Relaxed crystal structures

FeZn6 (C2/m), relaxed in r2SCAN:
{"group": "C2/m", "cell": {"a": 13.074, "b": 7.546, "c": 4.994, "beta": 127.1}, "sites": [["Fe", "2a", 0, 0, 0], ["Fe", "2c", 0, 0, 0.5], ["Zn", "4i", 0.1125, 0.5, 0.2907], ["Zn", "4i", 0.2282, 0, 0.0783], ["Zn", "8j", 0.0816, 0.2844, 0.8554], ["Zn", "8j", 0.1695, 0.1783, 0.5248]]}
